Relaxed surfaces of SmCuCd (P-62m)

Miller indices refer to the conventional cell with roughly a = 7.5 Å, c = 4.0 Å. A slab's termination, or an adsorbate's site, needn't be the most stable one. Unless it was free, the lattice is the bulk crystal's, which may come from another functional.

A (11-21) slab (12 Cd, 12 Cu and 12 Sm atoms), relaxed in r2SCAN with the first 18 atoms held:
36
Lattice="8.4704 0 0 -1.3815 8.357 0 0 0 25.0488" pbc="T T F"
Cd 3.43 4.043 10.462
Cu 5.186 6.114 10.488
Sm 1.358 1.601 10.961
Cd 6.714 0.378 11.184
Cd -0.722 6.686 11.184
Sm 6.544 3.586 11.618
Sm 2.471 7.042 11.618
Cu 4.235 1.664 11.854
Cu 0.951 4.45 11.854
Cu 0 0 13.22
Cd 5.332 6.286 13.194
Sm 3.26 3.844 13.693
Cd 2.562 0.571 13.916
Cd 0.146 2.621 13.916
Sm 5.755 0.927 14.35
Sm -0.024 5.829 14.35
Cu 6.138 3.907 14.587
Cu 2.854 6.693 14.587
Cu 3.324 3.919 7.837
Cd 1.618 1.907 7.862
Cd 5.896 4.474 8.429
Cd 3.453 6.546 8.429
Sm 6.617 7.801 8.388
Sm 4.695 1.408 8.939
Sm 0.623 4.862 8.939
Cu 7.567 2.284 9.101
Cu 1.019 7.838 9.101
Cd 0.106 0.126 16.045
Cu 1.867 2.201 15.987
Sm 5.141 6.061 16.292
Cd 4.375 2.792 16.643
Cd 2.041 4.772 16.643
Sm 7.663 3.067 16.945
Sm 1.776 8.061 16.945
Cu 6.007 0.573 17.056
Cu -0.414 6.02 17.056

A (11-21) slab (24 Cd, 24 Cu and 24 Sm atoms), relaxed in r2SCAN with the first 26 atoms held:
72
Lattice="8.4704 0 0 2.763 16.7139 0 0 0 26.4149" pbc="T T F"
Sm 3.852 1.315 11.618
Sm 7.926 4.771 11.618
Sm 5.234 9.672 11.618
Sm 9.307 13.128 11.618
Cu 2.333 3.907 11.854
Cu 5.617 6.693 11.854
Cu 3.714 12.264 11.854
Cu 6.998 15.05 11.854
Cu 0 0 13.22
Cd 6.714 2.071 13.194
Cu 1.381 8.357 13.22
Cd 8.095 10.428 13.194
Sm 4.642 4.513 13.693
Sm 6.023 12.87 13.693
Cd 1.527 5.736 13.916
Cd 3.943 7.786 13.916
Cd 2.909 14.093 13.916
Cd 5.325 16.143 13.916
Sm 1.358 2.528 14.35
Sm 7.136 7.43 14.35
Sm 2.739 10.885 14.35
Sm 8.518 15.787 14.35
Cu 4.235 1.664 14.587
Cu 7.519 4.45 14.587
Cu 5.617 10.021 14.587
Cu 8.901 12.807 14.587
Cu 6.104 12.785 7.925
Cd 4.397 14.8 7.914
Sm 8.025 0.541 8.396
Sm 9.437 8.819 8.411
Cd 6.268 10.155 8.425
Cd 8.676 12.209 8.446
Cd 4.869 1.809 8.525
Cd 7.261 3.822 8.505
Sm 1.996 3.509 9.013
Sm 6.071 6.968 9.018
Sm 3.408 11.846 8.967
Sm 7.46 15.284 8.958
Cu 2.425 0.554 9.092
Cu 10.342 14.421 9.108
Cu 8.85 6.042 9.19
Cu 3.808 8.915 9.203
Cu 6.614 2.191 10.532
Cd 4.838 4.281 10.461
Cu 7.989 10.551 10.476
Cd 6.229 12.631 10.572
Sm 2.741 6.743 10.979
Sm 4.129 15.115 11.022
Cd 0.7 1.666 11.193
Cd 8.094 7.964 11.213
Cd 2.053 10.026 11.202
Cd 9.48 16.294 11.189
Cu 4.644 14.483 15.922
Cu 3.261 6.148 15.982
Cd 1.504 8.214 16.043
Cd 2.863 16.588 16.024
Sm 6.527 2.302 16.288
Sm 7.902 10.637 16.317
Cd 3.425 3.581 16.639
Cd 5.763 5.558 16.645
Cd 4.774 11.819 16.672
Cd 7.258 13.94 16.657
Sm 9.052 5.285 16.944
Sm 3.148 0.304 16.973
Cu 0.962 2.34 17.049
Sm 4.568 8.64 16.971
Sm 10.409 13.623 17.002
Cu 7.402 7.756 17.059
Cu 2.326 10.652 17.064
Cu 8.79 16.181 17.056
Cu 6.688 12.123 18.456
Cd 4.935 14.156 18.56

A (0001) slab (9 Cd, 9 Cu and 9 Sm atoms), relaxed in r2SCAN with the first 9 atoms held:
27
Lattice="7.4587 0 0 -3.7294 6.4594 0 0 0 25.4957" pbc="T T F"
Cd 1.829 0 11.744
Cd -0.915 1.584 11.744
Cu 3.729 2.153 11.744
Cu 0 4.306 11.744
Cd 2.815 4.875 11.744
Cu 0 0 13.751
Sm 4.375 0 13.751
Sm 1.542 2.671 13.751
Sm -2.187 3.789 13.751
Cd 1.935 0 7.741
Cd -0.967 1.676 7.741
Cd 2.762 4.784 7.741
Cu 3.729 2.153 7.862
Cu 0 4.306 7.862
Cu 0 0 9.676
Sm 4.418 0 9.76
Sm 1.521 2.634 9.76
Sm -2.209 3.826 9.76
Cd 1.851 0 15.717
Cd -0.925 1.603 15.717
Cd 2.804 4.856 15.717
Cu 3.729 2.153 15.823
Cu 0 4.306 15.823
Sm 4.432 0 17.608
Sm 1.513 2.621 17.608
Sm -2.216 3.838 17.608
Cu 0 0 17.69

A (20-21) slab (30 Cd, 30 Cu and 30 Sm atoms), relaxed in r2SCAN with the first 28 atoms held:
90
Lattice="10.9586 0 0 -5.0766 14.0271 0 0 0 28.0419" pbc="T T F"
Sm 7.981 1.249 11.94
Cu -1.068 3.58 11.924
Sm 5.443 8.262 11.94
Cu -3.606 10.593 11.924
Cd 2.496 6.89 12.763
Cd -0.043 13.904 12.763
Sm -0.647 6.058 13.586
Cu 7.352 6.627 13.602
Sm -3.185 13.072 13.586
Cu 4.814 13.641 13.602
Cd 3.166 2.119 13.997
Cu 5.882 2.129 14.021
Cd 7.975 3.859 14.045
Sm 4.832 5.029 14.021
Cd 0.628 9.132 13.997
Cu 3.344 9.142 14.021
Cd 5.437 10.872 14.045
Sm 2.294 12.042 14.021
Cu 1.873 4.644 14.44
Cu -0.665 11.658 14.44
Sm -0.037 2.313 14.456
Sm -2.575 9.326 14.456
Cd 7.975 0.941 15.279
Cd 5.437 7.954 15.279
Sm 4.832 0.109 16.102
Cu 1.873 0.678 16.118
Sm 2.294 7.123 16.102
Cu -0.665 7.691 16.118
Cd 7.609 4.872 8
Sm 4.522 3.911 8.724
Sm 2.055 10.932 8.725
Cu 1.598 4.403 8.823
Cu -0.909 11.443 8.832
Cd 5.732 7.046 8.93
Cd 8.315 0.015 8.98
Cd 2.124 1.684 9.022
Cd -0.435 8.759 9.014
Sm -0.991 2.833 9.081
Cu -2.558 7.125 9.058
Sm -3.6 9.943 9.069
Cu 5.867 13.976 9.103
Cu 7.058 2.515 9.385
Sm 5.131 0.191 9.516
Sm 2.528 7.201 9.498
Cu 4.475 9.445 9.515
Cd -0.45 5.822 10.082
Cd -2.923 12.861 10.165
Cu 4.388 5.56 11.048
Sm 7.408 4.992 11.11
Sm 4.839 11.999 11.059
Cu 1.865 12.554 11.058
Cu 2.989 1.041 11.504
Cd 0.262 1.057 11.548
Sm 1.92 3.963 11.52
Cu 0.415 8.016 11.49
Cd -2.3 8.092 11.532
Sm -0.615 10.969 11.528
Cd 5.06 2.802 11.55
Cd 2.493 9.792 11.558
Cd 6.098 3.164 16.492
Cd -0.074 4.928 16.506
Sm 7.752 6.056 16.521
Cd 3.567 10.193 16.484
Cu 6.28 10.164 16.525
Cd -2.606 11.921 16.493
Sm 5.218 13.097 16.517
Cu 8.836 3.132 16.562
Sm 2.877 3.352 16.934
Cu 4.833 5.712 16.984
Sm 0.366 10.381 16.982
Cu 2.3 12.72 16.992
Cd -2.628 9.008 17.875
Cd -0.052 1.993 17.962
Sm 7.72 1.132 18.533
Sm 5.194 8.161 18.536
Cu 2.275 8.654 18.527
Cu 4.736 1.67 18.658
Cu -1.695 11.255 18.94
Sm 2.283 0.056 18.964
Cd 9.048 4.246 19.033
Cu 0.76 4.349 18.974
Sm -0.247 7.186 18.968
Cd 6.5 11.211 19.014
Cd 2.85 5.999 19.114
Cd 0.291 12.984 19.059
Cu 7.71 6.646 19.216
Cu 5.146 13.597 19.211
Sm 5.781 4.368 19.309
Sm 3.188 11.34 19.322
Cd 2.804 3.126 20.045

A (10-10) slab (6 Cd, 6 Cu and 6 Sm atoms), relaxed in r2SCAN with the first 7 atoms held:
18
Lattice="4.0143 0 0 0 7.4587 0 0 0 26.7947" pbc="T T F"
Sm 0 2.187 11.519
Cu 2.007 0 12.036
Cd 2.007 4.644 12.605
Cd 2.007 1.9 14.189
Cu 0 3.729 14.189
Sm 0 6.813 14.189
Cd 2.007 4.644 15.774
Cd 2.007 5.662 7.774
Sm 0 3.035 7.884
Cu 0 7.374 7.885
Cd 2.007 0.92 9.292
Cu 2.007 3.682 9.832
Sm 0 5.902 10.409
Cu 2.007 7.404 16.34
Sm 0 2.185 16.833
Sm 0 5.875 17.942
Cu 2.007 3.621 18.408
Cd 2.007 0.989 19.026

A (21-31) slab (15 Cd, 15 Cu and 15 Sm atoms), relaxed in r2SCAN with the first 17 atoms held:
45
Lattice="8.4704 0 0 0.521 10.9462 0 0 0 25.5421" pbc="T T F"
Sm 7.065 9.547 11.4
Sm 3.26 0.688 11.541
Cu 6.138 1.583 11.554
Cu 3.805 5.708 11.902
Cd 3.951 8.419 11.922
Cu 1.472 9.832 12.25
Cd 2.048 3.696 12.394
Cd 6.367 6.435 12.433
Sm 1.089 6.888 12.764
Sm 8.447 1.455 13.486
Sm 5.163 3.541 13.627
Cu 8.04 4.437 13.64
Cd 5.332 0.327 14.008
Cu 5.707 8.561 13.988
Cu 2.854 1.739 14.336
Cd 3.951 6.55 14.48
Cd 8.269 9.288 14.519
Cu 0.02 0.072 7.895
Cd 0.186 2.793 7.861
Cu 6.379 4.155 8.293
Cd 7.3 9.06 8.324
Cd 2.575 0.772 8.359
Sm 5.829 1.241 8.669
Sm 5.231 6.769 9.433
Cu 4.813 9.751 9.43
Sm 1.905 8.896 9.534
Cu 1.947 2.907 9.847
Cd 1.986 5.591 9.81
Cu 8.095 7.016 10.103
Cd 4.453 3.631 10.25
Cd 0.152 0.892 10.43
Sm 7.66 4.075 10.72
Sm 2.969 9.704 14.82
Sm 1.877 4.292 15.517
Sm 7.066 6.354 15.687
Cu 1.43 7.249 15.765
Cu 7.028 0.405 16.135
Cd 7.194 3.064 16.099
Cu 4.752 4.482 16.313
Cd 1.085 1.131 16.579
Cd 5.799 9.328 16.66
Sm 4.347 1.547 16.828
Sm 3.705 7.027 17.447
Cu 3.249 9.97 17.54
Sm 8.892 9.187 17.591
